Relaxed structures: amorphous SiO2/HfO2 with an oxide layer of 75% Ta and 25% C

Each slab has the added oxide between SiO2 below and HfO2 above. Learned potentials melted, quenched and relaxed it. DFT then relaxed only its middle, for up to 12 steps.

A slab (C2Hf24O115Si24Ta6), relaxed in r2SCAN:
171
Lattice="10.5 0 0 0 10.5 0 0 0 30" pbc="T T F"
O 7.79 6.24 5.32
O 10.41 6.859 5.31
O 4.939 6.402 5.372
O 6.233 4.165 5.545
O 9.533 4.225 5.651
O 2.525 7.428 5.695
O 0.733 9.463 5.682
O 2.498 0.951 5.86
O 7.831 2.153 5.942
Si 6.339 5.727 5.875
Si 9.263 5.832 5.903
O 10.414 1.648 5.967
Si 0.988 7.881 6.031
O 5.089 1.95 6.104
Si 1.001 0.464 6.308
Si 6.422 2.822 6.413
Si 9.294 2.764 6.376
Si 3.802 6.824 6.487
Si 3.625 1.691 6.772
O 2.949 3.075 7.259
O 3.467 5.588 7.521
O 6.349 5.993 7.482
O 9.305 6.053 7.527
O 4.55 7.909 7.452
O 0.857 7.606 7.633
O 0.977 0.293 7.914
O 1.061 4.887 7.87
O 3.947 0.714 8.005
O 9.174 3.035 8
O 6.599 3.22 8
O 7.126 8.416 7.957
Si 2.572 4.368 8.133
Si 5.906 7.375 8.187
Si 0.24 6.236 8.263
O 9.079 9.995 8.646
O 6.504 0.295 8.75
Si 7.905 3.385 8.977
Si 7.565 9.588 8.976
Si 4.974 0.476 9.197
Si 0.067 10.362 9.176
O 8.119 4.87 9.622
O 2.695 3.97 9.732
O 10.261 6.434 9.797
O 5.729 7.141 9.764
O 4.537 9.655 10.008
O 10.48 1.191 10.074
O 0.679 9.191 10.12
O 4.92 1.74 10.186
O 7.839 2.529 10.36
O 7.386 9.163 10.516
Si 8.932 5.886 10.576
Si 6.576 7.825 10.965
Si 2.477 3.656 11.348
O 7.819 6.846 11.284
Si 4.283 9.366 11.59
Si 0.22 1.398 11.652
O 1.195 2.697 11.715
O 2.797 8.808 11.679
Si 1.196 9.079 11.679
Si 4.864 1.746 11.797
O 9.619 5.282 11.907
Si 7.877 2.401 11.985
O 5.443 5.248 11.972
O 3.783 2.931 12.063
O 2.24 5.059 12.093
O 5.468 8.313 12.06
O 0.893 0.071 12.305
O 9.231 1.554 12.316
O 4.385 0.295 12.363
O 6.371 1.928 12.392
O 0.598 7.843 12.512
O 8.055 3.655 13.01
C 5.247 5.01 13.087
Si 8.96 4.942 13.344
Hf 1.531 6.282 13.431
O 3.192 7.273 13.889
O 7.823 5.92 14.059
O 5.086 4.782 14.217
O 10.299 5.05 14.253
O 2.126 5.386 15.218
O 3.582 1.756 15.387
O 1.163 7.779 15.525
O 1.465 2.357 15.738
O 6.471 2.837 15.729
Ta 7.07 6.528 15.669
O 5.365 7.219 15.656
Ta 3.313 7.417 15.782
O 9.403 3.262 16.042
C 2.496 1.762 16.127
Hf 0.744 4.32 16.103
O 8.352 7.809 16.119
O 3.397 9.128 16.511
Ta 4.952 2.413 16.691
Ta 10.251 7.865 16.679
O 10.315 9.851 16.943
Ta 7.927 2.991 17.035
O 7.115 5.192 16.956
O 10.272 5.931 16.99
O 3.814 3.785 17.17
O 5.317 0.665 17.348
O 2.579 1.229 17.296
O 3.161 6.513 17.381
O 7.933 1.264 17.661
O 1.299 4.249 18.099
Hf 3.646 10.115 18.259
O 5.991 3.154 18.389
O 0.217 7.928 18.535
O 5.337 8.94 18.64
O 8.605 3.841 18.688
Hf 3.203 4.964 18.702
Ta 10.354 10.168 18.796
Hf 6.731 0.008 18.94
O 8.574 6.385 18.926
O 8.497 9.401 18.887
O 1.763 9.815 19.07
Hf 6.905 5.261 19.187
Hf 10.451 5.436 19.217
O 5.019 6.048 19.199
O 10.066 1.375 19.457
O 4.589 0.827 19.702
O 1.921 6.16 19.728
O 7.128 1.404 20.315
Hf 5.271 2.557 20.333
Hf 8.796 2.64 20.347
Hf 5.262 7.809 20.317
Hf 8.621 7.859 20.346
Hf 1.486 8.01 20.329
O 3.758 3.857 20.383
O 3.427 8.655 20.648
O 10.19 4.071 20.72
O 6.939 6.676 20.686
O 6.795 9.217 20.744
O 10.32 9.327 20.723
O 6.936 3.942 20.754
O 10.291 6.781 20.788
O 1.646 2.787 22.423
O 5.144 2.786 22.423
O 8.645 2.786 22.424
O 1.643 8.036 22.424
O 5.146 8.036 22.427
O 8.645 8.036 22.427
O 1.646 0.061 22.619
O 5.148 0.061 22.619
O 8.645 0.06 22.624
O 1.649 5.312 22.616
O 5.145 5.311 22.62
O 8.646 5.309 22.623
Hf 3.396 4.197 22.908
Hf 6.894 4.198 22.908
Hf 10.397 4.198 22.907
Hf 3.396 9.448 22.908
Hf 6.896 9.447 22.913
Hf 10.396 9.447 22.911
Hf 1.647 1.534 24.006
Hf 5.147 1.532 24.007
Hf 8.646 1.532 24.008
Hf 1.647 6.781 24.006
Hf 5.145 6.782 24.009
Hf 8.647 6.782 24.009
O 3.397 0.385 24.433
O 6.895 0.385 24.438
O 10.397 0.385 24.433
O 3.396 2.825 24.38
O 6.892 2.824 24.379
O 10.397 2.824 24.377
O 3.397 5.634 24.435
O 6.894 5.635 24.433
O 10.399 5.632 24.432
O 3.392 8.075 24.378
O 6.895 8.075 24.384
O 10.396 8.072 24.381

A slab (C2Hf24O115Si24Ta6), relaxed in r2SCAN:
171
Lattice="10.5 0 0 0 10.5 0 0 0 30" pbc="T T F"
O 7.074 5.351 5.32
O 8.519 3.264 5.391
O 4.987 6.878 5.479
O 9.658 9.838 5.511
O 0.181 1.954 5.659
O 0.359 4.674 5.671
O 2.232 6.563 5.749
O 10.15 7.222 5.682
O 5.812 2.971 5.758
O 3.707 4.437 5.794
O 7.643 7.976 5.76
Si 7.146 3.866 5.988
Si 6.57 6.749 5.97
Si 9.993 3.36 6.082
Si 3.713 6.039 6.142
Si 9.18 8.419 6.187
Si 0.029 0.477 6.311
Si 0.732 6.16 6.251
O 3.584 1.677 6.403
Si 4.358 3.107 6.492
O 1.559 10.446 6.519
Si 2.772 0.63 7.361
O 7.267 3.893 7.613
O 6.54 6.491 7.558
O 9.819 3.483 7.693
O 3.912 6.239 7.746
O 9.779 0.637 7.755
O 9.44 8.628 7.806
O 0.684 6.24 7.881
O 3.672 9.899 7.963
O 4.418 3.445 8.062
O 2.139 1.494 8.589
Si 8.556 4.02 8.568
Si 5.299 6.483 8.57
Si 9.726 9.904 8.831
O 8.817 5.601 8.891
O 5.245 7.992 9.195
Si 10.334 6.156 9.297
Si 4.201 9.223 9.297
Si 4.415 3.895 9.597
O 5.351 5.257 9.666
O 8.39 9.938 9.72
O 0.576 10.158 9.723
O 8.399 3.184 9.932
Si 1.344 1.102 9.974
O 2.881 8.656 10.015
O 2.924 4.216 10.08
O 4.833 10.498 10.073
O 10.219 7.525 10.221
O 0.613 5.191 10.366
O 4.849 2.621 10.531
O 0.198 2.083 10.557
O 2.587 1.093 11.035
Si 4.219 1.2 10.993
Si 9.211 2.462 11.141
Si 2.037 5.021 11.161
O 7.431 6.717 11.248
Si 8.168 10.088 11.312
O 2.814 6.436 11.406
Si 2.812 8.034 11.499
O 8.379 1.151 11.64
O 6.714 9.544 11.744
Si 10.358 8.028 11.785
C 6.814 6.051 11.966
O 9.338 9.248 12.047
O 1.388 8.486 12.128
O 4.153 8.601 12.249
O 4.746 0.729 12.457
O 9.255 3.382 12.454
O 1.962 4.31 12.591
Si 5.324 9.699 12.56
O 6.189 5.397 12.692
O 9.961 6.883 12.873
O 5.738 9.467 14.091
O 0.573 2.703 14.21
O 4.274 3.933 14.215
O 7.354 3.163 14.311
Ta 9.34 3.364 14.409
Ta 2.257 3.651 14.447
Si 9.581 6.746 14.437
O 1.135 10.27 14.514
O 9.534 5.149 14.799
O 8.106 7.299 14.838
C 2.213 10.092 14.871
Ta 5.811 3.682 15.179
O 3.307 9.903 15.232
O 5.291 1.688 15.378
O 0.168 7.437 15.426
O 2.663 2.145 15.644
O 1.892 4.872 15.636
O 6.335 5.442 15.738
Ta 6.052 10.415 15.681
O 7.744 0.432 15.756
O 9.268 2.538 16.162
Ta 7.161 7.022 16.519
O 6.329 8.68 16.689
O 9.665 9.708 16.805
Hf 3.905 1.921 17.067
O 5.364 3.462 17.129
Ta 0.028 8.11 17.208
Hf 9 1.001 17.323
O 5.154 0.253 17.4
O 1.707 8.961 17.436
O 8.731 7.106 17.488
O 6.319 6.34 18.256
O 3.195 3.384 18.416
O 0.677 6.539 18.469
O 7.388 1.167 18.621
O 3.124 0.85 18.688
O 0.127 1.04 18.669
Hf 5.227 4.66 18.794
O 3.559 5.89 18.844
Hf 1.702 4.77 19.008
O 10.462 3.808 19.054
Hf 5.855 10.021 19.136
Hf 1.544 10.054 19.105
O 10.231 8.891 19.19
O 4.428 8.755 19.434
O 7.155 4.197 19.534
O 7.231 8.733 19.702
Hf 7.163 6.858 20.082
O 5.061 3.252 20.212
Hf 3.393 2.168 20.269
Hf 0.142 2.297 20.28
Hf 7.026 2.376 20.265
Hf 0.2 7.345 20.297
Hf 3.549 7.287 20.294
O 1.927 8.57 20.437
O 5.445 0.814 20.64
O 1.919 3.448 20.612
O 8.956 6.327 20.75
O 1.727 0.876 20.806
O 8.83 1.576 20.814
O 1.783 6.029 20.76
O 5.345 6.204 20.768
O 0.092 2.119 22.432
O 3.589 2.119 22.429
O 7.094 2.115 22.428
O 0.095 7.367 22.426
O 3.589 7.37 22.43
O 7.094 7.366 22.426
O 0.093 4.839 22.627
O 3.592 4.84 22.625
O 7.092 4.838 22.619
O 0.091 10.09 22.622
O 3.591 10.091 22.627
O 7.093 10.088 22.622
Hf 1.84 0.705 22.914
Hf 5.343 0.703 22.911
Hf 8.842 0.705 22.913
Hf 1.843 5.955 22.914
Hf 5.342 5.954 22.91
Hf 8.843 5.953 22.908
Hf 0.091 3.367 24.018
Hf 3.592 3.367 24.014
Hf 7.092 3.368 24.011
Hf 0.091 8.617 24.012
Hf 3.591 8.618 24.015
Hf 7.093 8.616 24.011
O 1.842 2.073 24.389
O 5.341 2.071 24.383
O 8.842 2.073 24.388
O 1.843 4.516 24.441
O 5.343 4.513 24.437
O 8.838 4.515 24.439
O 1.84 7.322 24.388
O 5.344 7.32 24.384
O 8.843 7.322 24.381
O 1.839 9.765 24.439
O 5.343 9.762 24.438
O 8.841 9.764 24.439

A slab (C2Hf24O115Si24Ta6), relaxed in r2SCAN:
171
Lattice="10.5 0 0 0 10.5 0 0 0 30" pbc="T T F"
O 1.726 0.815 5.31
O 8.563 4.352 5.363
O 8.873 7.211 5.443
O 9.904 9.843 5.431
O 4.494 1.259 5.509
O 7.326 1.817 5.634
O 9.898 2.016 5.668
O 2.766 3.223 5.691
O 5.592 3.574 5.915
Si 0.227 0.651 5.972
Si 2.967 1.622 6.002
Si 8.563 2.838 6.049
Si 8.208 5.837 6.019
O 6.58 5.995 5.972
Si 5.797 2.002 6.176
O 1.761 5.754 6.196
Si 9.53 8.482 6.258
Si 2.728 4.519 6.645
Si 5.654 4.928 6.78
O 0.451 7.987 6.812
O 4.114 5.325 6.906
Si 1.43 6.865 7.347
O 8.553 8.902 7.472
O 0.432 0.506 7.588
O 2.876 1.287 7.596
O 8.64 5.703 7.59
O 5.712 1.647 7.747
O 8.455 3.114 7.663
O 2.737 7.598 7.977
O 2.188 3.916 8.06
O 6.353 4.644 8.227
Si 7.969 4.474 8.437
Si 1.719 0.686 8.571
O 0.811 6.047 8.599
O 6.681 10.021 8.89
Si 8.082 9.222 8.969
Si 5.953 0.939 9.163
O 2.19 9.792 9.22
Si 1.643 4.828 9.269
Si 2.796 8.327 9.421
O 7.889 7.833 9.795
O 9.141 10.128 9.817
O 1.383 1.606 9.862
O 4.602 0.659 10.036
O 8.363 4.51 9.978
O 4.334 8.266 9.957
O 6.831 1.913 10.108
O 2.913 5.316 10.176
O 0.593 4.156 10.267
O 1.929 7.619 10.622
Si 2.567 6.337 11.42
Si 7.745 7.725 11.409
Si 9.256 10.282 11.436
Si 1.361 1.398 11.482
Si 4.692 8.185 11.549
Si 4.324 0.583 11.642
Si 8.226 4.67 11.58
Si 6.993 1.94 11.741
O 0.26 0.246 11.822
O 6.259 8.156 11.832
Si 0.605 4.218 11.884
O 7.835 6.201 11.909
O 8.223 0.906 11.998
O 2.869 1.145 11.986
O 7.226 3.507 12.105
O 8.792 8.82 12.053
O 3.908 6.884 12.163
O 4.239 9.578 12.219
O 1.008 2.732 12.331
O 5.552 1.409 12.364
O 9.612 4.487 12.386
O 1.589 5.437 12.369
O 1.059 8.26 13.278
O 7.424 1.866 14.381
O 7.471 9.469 14.8
C 8.601 9.688 14.823
O 9.749 9.907 14.866
Ta 0.973 8.204 14.993
O 4.762 0.17 15.306
Ta 5.981 1.686 15.368
O 9.934 3.02 15.432
O 4.801 3.144 15.394
O 2.405 6.99 15.396
O 9.805 7.193 15.39
C 9.035 3.714 15.646
O 1.997 9.833 15.609
O 8.137 4.425 15.881
Ta 3.463 10.273 16.592
O 4.963 5.473 16.842
Ta 3.579 6.692 16.859
O 4.223 8.492 16.871
O 3.115 1.609 17.144
O 6.469 1.628 17.162
Hf 3.987 3.559 17.152
O 2.532 4.937 17.154
O 10.484 5.288 17.273
Ta 9.663 6.938 17.255
O 0.562 8.259 17.304
O 7.882 8.158 17.491
O 2.91 7.037 18.646
O 2.813 10.109 18.649
O 8.399 6.107 18.715
O 5.245 3.489 18.824
Hf 1.272 4.847 18.84
O 5.528 10.08 18.846
O 0.205 3.074 18.909
O 2.668 3.248 18.955
O 7.851 3.26 18.996
Ta 6.884 8.612 18.976
O 0.305 10.328 19.023
O 7.979 10.349 18.963
O 5.784 6.893 19.09
Hf 1.585 1.473 19.19
Hf 6.811 1.488 19.17
O 0.327 6.783 19.187
Hf 1.421 8.569 19.241
Hf 6.813 4.977 19.32
O 2.961 5.166 20.442
Hf 4.158 6.832 20.445
O 8.194 8.347 20.379
Hf 4.182 10.183 20.422
Hf 9.346 3.208 20.465
Hf 4.014 3.366 20.497
Hf 9.352 6.59 20.542
Hf 9.387 10.293 20.464
O 2.985 1.415 20.607
O 8.246 1.503 20.748
O 2.954 8.52 20.683
O 5.492 1.532 20.78
O 0.194 4.899 20.837
O 0.284 1.508 20.911
O 5.458 4.994 20.919
O 8.104 4.967 20.895
O 0.194 8.566 20.933
O 5.515 8.589 20.934
O 4.345 3.257 22.579
O 9.596 3.257 22.573
O 4.343 6.76 22.579
O 9.593 6.759 22.574
O 4.342 10.258 22.58
O 9.593 10.257 22.574
O 1.624 3.258 22.773
O 6.872 3.259 22.776
O 1.622 6.758 22.773
O 6.87 6.761 22.777
O 1.621 10.259 22.773
O 6.87 10.259 22.777
Hf 0.51 1.509 23.057
Hf 5.759 1.51 23.065
Hf 0.511 5.007 23.058
Hf 5.761 5.009 23.063
Hf 0.509 8.508 23.058
Hf 5.757 8.51 23.066
Hf 3.096 3.257 24.163
Hf 8.348 3.258 24.161
Hf 3.094 6.757 24.163
Hf 8.347 6.759 24.16
Hf 3.093 10.258 24.164
Hf 8.346 10.258 24.161
O 4.39 1.508 24.536
O 9.641 1.509 24.529
O 4.391 5.008 24.533
O 9.642 5.006 24.528
O 4.389 8.508 24.538
O 9.641 8.509 24.531
O 1.949 1.509 24.586
O 7.201 1.509 24.589
O 1.95 5.008 24.587
O 7.202 5.011 24.588
O 1.948 8.508 24.585
O 7.201 8.51 24.59

A slab (C2Hf24O115Si24Ta6), relaxed in r2SCAN:
171
Lattice="10.5 0 0 0 10.5 0 0 0 30" pbc="T T F"
O 9.453 1.031 5.336
O 2.692 1.472 5.348
O 0.976 9.902 5.328
O 9.105 8.671 5.534
O 3.424 9.337 5.521
O 3.265 4.152 5.571
O 4.354 6.725 5.594
O 8.498 3.562 5.717
Si 9.963 10.041 5.847
Si 2.359 10.477 5.943
O 0.69 3.065 5.966
O 5.934 4.643 6.006
Si 9.647 2.476 6.131
Si 2.338 2.895 6.098
O 8.193 6.123 6.061
Si 4.397 5.188 6.209
Si 4.208 8.184 6.341
Si 7.524 4.675 6.446
O 5.645 8.907 6.619
Si 8.807 7.499 6.667
O 10.143 7.243 7.531
O 9.979 10.101 7.469
O 2.252 0.192 7.575
O 9.347 2.107 7.694
O 2.799 2.696 7.655
O 3.351 7.867 7.694
O 7.481 0.161 7.821
O 3.961 5.355 7.777
O 7.769 8.031 7.774
Si 6.704 9.219 7.804
O 7.533 4.379 8.032
Si 9.003 0.622 8.251
Si 2.952 1.328 8.519
Si 3.072 6.487 8.529
O 1.5 6.109 8.663
O 4.458 0.77 8.783
Si 0.062 6.693 8.911
O 5.925 8.968 9.227
O 9.661 5.437 9.253
Si 8.355 4.53 9.47
O 9.265 0.437 9.815
O 1.911 1.137 9.777
O 10.463 7.999 9.831
O 9.013 3.183 10.116
O 3.519 6.459 10.094
Si 5.004 1.557 10.218
O 6.185 2.564 10.699
O 7.667 5.333 10.745
Si 5.314 9.213 10.681
O 3.703 2.407 10.768
O 3.825 8.75 10.993
O 5.341 0.258 11.092
Si 2.2 1.867 11.195
Si 9.288 0.171 11.392
O 1.018 2.978 11.374
Si 3.171 7.336 11.416
Si 0.14 8.046 11.422
Si 9.887 3.043 11.496
O 7.843 9.893 11.591
O 1.621 7.576 11.741
O 6.239 8.449 11.855
O 10.354 9.571 11.895
O 9.597 6.957 11.962
O 9.456 1.59 12.128
Si 8.599 5.691 12.064
O 9.483 4.347 12.381
O 4.718 4.453 12.391
C 7.163 9.171 12.435
O 2.319 0.9 12.494
Ta 5.837 2.887 12.69
O 3.718 6.752 12.801
O 7.685 6.247 13.272
O 6.717 1.265 13.408
O 4.238 2.235 13.489
Si 4.036 5.345 13.53
O 7.322 9.18 13.653
O 4.522 10.18 13.727
Si 3.387 0.866 13.758
O 6.878 3.875 13.801
O 2.73 4.653 14.244
O 1.431 8.644 14.46
O 5.075 5.629 14.745
Ta 6.078 0.151 14.803
Ta 6.964 5.694 14.901
O 2.752 0.809 15.231
C 1.788 8.739 15.552
O 5.495 1.596 15.745
O 0.289 3.78 15.744
O 7.034 7.283 15.843
Ta 2.066 4.273 15.987
O 8.23 4.768 15.972
O 7.472 10.076 16.176
O 4.907 9.646 16.292
O 2.249 5.952 16.746
O 2.135 8.805 16.667
O 3.107 2.982 16.825
Hf 3.913 1.049 16.954
O 8.948 1.861 17.002
Ta 9.284 3.719 17.141
Hf 5.981 8.31 17.306
O 5.071 6.523 17.397
O 10.147 9.884 17.636
Ta 8.464 0.11 17.658
O 0.246 4.229 18.225
Hf 3.384 6.659 18.304
O 5.464 1.116 18.361
O 2.645 0.517 18.593
O 8.089 4.162 18.581
O 7.607 8.882 18.581
O 4.648 8.536 18.849
O 2.695 4.863 19.08
Hf 0.971 9.773 19.192
O 8.083 1.054 19.345
O 2.158 8.123 19.273
O 0.629 1.194 19.956
Hf 0.701 4.735 20.122
Hf 5.993 1.255 20.184
O 9.643 5.998 20.216
O 4.427 2.707 20.436
O 4.296 6.525 20.375
O 9.795 9.485 20.398
Hf 2.809 1.355 20.488
Hf 8.115 4.725 20.493
Hf 8.151 8.351 20.528
Hf 3.696 8.603 20.591
O 4.461 0.02 20.746
Hf 9.377 1.407 20.817
O 9.734 3.354 20.788
Hf 3.662 4.681 20.766
O 7.19 6.522 21.024
O 7.107 2.884 21.085
O 1.958 3.197 21.085
O 2.038 9.93 21.079
O 7.062 9.924 21.108
O 1.847 6.044 21.162
O 3.118 1.22 22.721
O 8.369 1.219 22.722
O 3.118 4.714 22.719
O 8.367 4.716 22.724
O 3.117 8.219 22.716
O 8.366 8.217 22.721
O 0.59 1.222 22.917
O 5.84 1.215 22.91
O 0.589 4.718 22.915
O 5.84 4.712 22.915
O 0.589 8.219 22.917
O 5.839 8.213 22.913
Hf 1.708 2.97 23.205
Hf 6.958 2.964 23.203
Hf 1.703 6.468 23.2
Hf 6.954 6.464 23.204
Hf 1.705 9.97 23.203
Hf 6.955 9.965 23.203
Hf 4.372 1.213 24.304
Hf 9.621 1.219 24.308
Hf 4.369 4.711 24.304
Hf 9.62 4.716 24.308
Hf 4.367 8.213 24.302
Hf 9.617 8.217 24.307
O 0.269 2.97 24.733
O 3.077 2.968 24.68
O 5.519 2.96 24.729
O 8.326 2.967 24.68
O 0.265 6.466 24.729
O 3.073 6.469 24.672
O 5.514 6.462 24.728
O 8.322 6.47 24.679
O 0.266 9.969 24.728
O 3.074 9.965 24.676
O 5.516 9.964 24.726
O 8.324 9.967 24.679

A slab (C2Hf24O115Si24Ta6), relaxed in r2SCAN:
171
Lattice="10.5 0 0 0 10.5 0 0 0 30" pbc="T T F"
O 9.097 1.572 5.255
O 8.231 4.339 5.344
O 7.171 6.848 5.345
O 8.261 9.441 5.401
O 0.413 10.182 5.644
Si 9.341 0.075 5.906
Si 8.939 3.014 6.047
O 5.529 4.785 6.016
Si 7.1 5.345 6.026
Si 7.196 8.347 6.033
O 3.192 10.084 5.996
O 5.653 8.899 6.051
O 5.599 0.946 6.229
O 2.897 3.779 6.468
O 10.487 3.394 6.558
Si 4.717 10.113 6.616
Si 1.708 10.411 6.628
O 1.726 1.472 7.067
O 7.702 2.66 7.071
Si 1.526 3.075 7.132
Si 4.393 4.19 7.074
Si 6.295 1.896 7.368
O 9.164 0.213 7.524
O 7.541 5.536 7.585
O 7.702 8.119 7.562
O 5.116 2.912 7.77
O 1.435 9.415 7.884
O 4.487 10.1 8.225
O 4.138 5.215 8.307
Si 7.386 6.855 8.529
O 6.744 0.899 8.559
O 1.603 3.578 8.665
Si 8.28 0.438 8.844
O 5.848 6.997 9.028
Si 1.576 9.104 9.459
O 9.162 1.54 9.612
Si 4.774 5.925 9.678
O 8.393 6.67 9.735
O 3.124 8.799 9.804
Si 4.321 9.893 9.79
O 0.758 7.771 9.87
O 8.148 9.692 9.879
O 7.514 3.505 10.09
Si 1.178 3.794 10.187
O 10.084 3.877 10.238
O 1.223 10.457 10.331
O 3.741 0.791 10.41
Si 8.915 2.835 10.51
O 5.314 4.663 10.525
O 5.628 9.383 10.553
O 1.583 5.282 10.679
O 4.069 6.755 10.937
O 1.776 2.522 11.044
Si 2.268 0.979 11.056
Si 0.847 6.688 11.101
Si 7.14 9.39 11.113
Si 6.619 4.136 11.293
Si 8.339 6.641 11.356
O 9.89 6.534 11.756
O 7.576 8.004 11.803
O 7.469 5.396 11.91
O 8.9 2.488 12.077
O 7.191 0.046 12.249
O 1.817 7.295 12.232
Si 3.422 7.379 12.299
O 6.329 2.977 12.378
O 3.604 9.079 12.392
O 2.43 0.487 12.651
Ta 7.582 1.605 13.184
C 2.962 9.91 13.202
O 3.924 6.777 13.697
O 10.398 8.942 13.934
O 9.077 1.155 14.279
O 3.752 4.281 14.373
O 9.693 5.463 14.381
O 2.88 9.72 14.405
O 6.44 4.615 14.6
O 6.463 1.792 14.663
Si 3.429 5.786 14.926
C 0.34 8.739 14.983
O 3.9 1.617 15.106
Ta 5.124 3.151 15.07
O 1.816 5.925 15.095
O 7.946 7.306 15.159
Si 0.404 5.19 15.431
Ta 7.974 5.293 15.385
O 0.695 3.57 15.478
Ta 9.945 2.119 15.665
O 8.58 3.499 15.699
O 1.036 0.926 15.859
O 0.811 8.533 16.03
Ta 2.842 0.632 16.28
O 4.221 6.046 16.32
O 6.108 9.09 16.702
O 10.208 5.71 16.813
O 5.043 3.328 16.855
Ta 7.581 7.995 16.858
O 7.104 5.877 17.006
O 8.906 9.374 16.955
O 3.463 9.547 17.064
O 9.361 1.644 17.337
O 3.185 1.597 17.846
Hf 5.128 5.754 18.089
Hf 4.889 9.151 18.426
O 8.822 7.413 18.502
Hf 10.075 9.258 18.538
O 6.298 7.561 18.573
O 0.971 4.005 18.7
O 0.879 7.672 18.712
O 0.666 0.516 18.774
O 5.758 0.609 18.754
O 6.251 4.086 18.778
O 8.997 4.137 18.762
Hf 4.858 2.538 18.879
Hf 10.229 5.796 18.858
Hf 10.115 2.441 18.992
O 3.877 7.248 18.982
O 3.801 4.477 19.054
O 3.403 9.596 19.856
O 8.627 9.604 19.869
Hf 2.28 7.776 20.128
Hf 7.193 0.546 20.23
Hf 2.143 0.596 20.176
O 8.581 2.091 20.191
Hf 2.272 3.979 20.195
Hf 7.582 4.144 20.211
Hf 7.543 7.501 20.223
O 3.423 2.23 20.32
O 1.306 5.864 20.539
O 8.872 5.907 20.484
O 0.901 2.353 20.679
O 6.124 2.377 20.666
O 6.296 5.889 20.66
O 6.197 9.248 20.665
O 0.994 9.342 20.709
O 2.132 0.591 22.312
O 7.384 0.599 22.319
O 2.134 4.095 22.313
O 7.385 4.089 22.319
O 2.134 7.593 22.317
O 7.383 7.593 22.318
O 4.856 0.595 22.508
O 10.105 0.593 22.508
O 4.856 4.093 22.512
O 10.107 4.095 22.51
O 4.857 7.593 22.512
O 10.105 7.594 22.511
Hf 0.721 2.344 22.794
Hf 5.974 2.344 22.804
Hf 0.722 5.845 22.8
Hf 5.971 5.842 22.802
Hf 0.721 9.344 22.798
Hf 5.971 9.345 22.799
Hf 3.385 0.592 23.898
Hf 8.637 0.593 23.902
Hf 3.384 4.091 23.9
Hf 8.637 4.092 23.903
Hf 3.386 7.592 23.901
Hf 8.636 7.593 23.902
O 2.091 2.344 24.267
O 4.532 2.341 24.326
O 7.342 2.346 24.282
O 9.785 2.342 24.323
O 2.091 5.844 24.275
O 4.532 5.842 24.326
O 7.342 5.845 24.274
O 9.783 5.843 24.326
O 2.091 9.347 24.273
O 4.532 9.343 24.323
O 7.341 9.347 24.273
O 9.783 9.344 24.326
